Relaxed structures: WSi2N4 on PtSeS

In the stack, the two sheets are strained by up to about 3% to share a cell.

The stack (N52Pt9S9Se9Si26W13), relaxed in r2SCAN+rVV10:
118
Lattice="10.6304 0 0 -5.3152 9.2062 0 0 0 26.8423" pbc="T T F"
Se 1.772 1.024 6.962
Se 5.316 1.022 6.963
Se 8.859 1.021 6.962
Se -0.002 4.092 6.962
Se 3.542 4.092 6.965
Se 7.088 4.092 6.965
Se -1.771 7.162 6.961
Se 1.772 7.159 6.96
Se 5.316 7.161 6.963
Pt 0.001 0 8.356
Pt 3.543 0 8.355
Pt -1.771 3.067 8.356
Pt 1.77 3.07 8.356
Pt 5.315 3.068 8.356
Pt -3.541 6.139 8.355
Pt 0 6.138 8.353
Pt 3.543 6.139 8.354
Pt 1.772 9.204 8.354
S -0.001 2.045 9.613
S 3.537 2.046 9.608
S 7.087 2.038 9.607
S -1.766 5.113 9.61
S 1.766 5.119 9.612
S 5.316 5.118 9.604
S -3.538 8.187 9.611
S 0 8.181 9.614
S 3.545 8.184 9.611
N 9.304 0.643 12.901
N 1.538 1.35 12.9
N 4.404 2.058 12.914
N 7.261 2.771 12.915
N -0.509 3.478 12.903
N 2.357 4.18 12.908
N 5.215 4.889 12.922
N -2.557 5.603 12.912
N 0.308 6.307 12.902
N 3.171 7.011 12.906
N 6.03 7.722 12.907
N -1.734 8.433 12.903
N 1.13 9.14 12.903
Si 4.81 0.405 13.377
Si 7.67 1.116 13.376
Si -0.099 1.824 13.371
Si 2.765 2.528 13.376
Si 5.627 3.239 13.385
Si -2.143 3.951 13.378
Si 0.72 4.655 13.374
Si 3.58 5.361 13.381
Si 6.44 6.072 13.383
Si -1.326 6.781 13.376
Si 1.536 7.486 13.375
Si 4.396 8.195 13.374
Si -3.371 8.903 13.373
N 4.808 0.405 15.115
N 7.67 1.114 15.115
N -0.099 1.822 15.112
N 2.763 2.529 15.115
N 5.626 3.238 15.121
N -2.142 3.948 15.117
N 0.719 4.655 15.114
N 3.579 5.363 15.118
N 6.442 6.073 15.119
N -1.325 6.78 15.114
N 1.536 7.488 15.114
N 4.397 8.196 15.114
N -3.37 8.904 15.113
W 0.31 0.17 16.356
W 3.172 0.878 16.356
W 6.035 1.586 16.358
W 8.897 2.295 16.357
W 1.127 3.002 16.356
W 3.989 3.71 16.358
W 6.852 4.42 16.359
W -0.916 5.127 16.357
W 1.945 5.836 16.357
W 4.807 6.544 16.358
W -2.961 7.252 16.357
W -0.099 7.96 16.356
W 2.763 8.668 16.357
N 4.807 0.406 17.598
N 7.67 1.114 17.599
N -0.099 1.822 17.598
N 2.763 2.531 17.598
N 5.625 3.239 17.6
N -2.143 3.947 17.599
N 0.719 4.655 17.598
N 3.581 5.363 17.599
N 6.443 6.072 17.599
N -1.325 6.78 17.598
N 1.536 7.488 17.598
N 4.399 8.196 17.599
N -3.37 8.904 17.598
Si 4.808 0.406 19.338
Si 7.67 1.113 19.337
Si -0.099 1.822 19.337
Si 2.763 2.532 19.337
Si 5.625 3.238 19.338
Si -2.144 3.946 19.337
Si 0.718 4.655 19.337
Si 3.581 5.363 19.338
Si 6.443 6.071 19.338
Si -1.326 6.78 19.337
Si 1.537 7.487 19.337
Si 4.4 8.196 19.338
Si -3.369 8.905 19.337
N 9.305 0.642 19.812
N 1.537 1.351 19.812
N 4.398 2.058 19.812
N 7.26 2.766 19.812
N -0.508 3.475 19.812
N 2.354 4.184 19.812
N 5.217 4.891 19.812
N -2.552 5.599 19.812
N 0.31 6.307 19.812
N 3.173 7.015 19.812
N 6.035 7.724 19.812
N -1.733 8.432 19.812
N 1.128 9.139 19.812
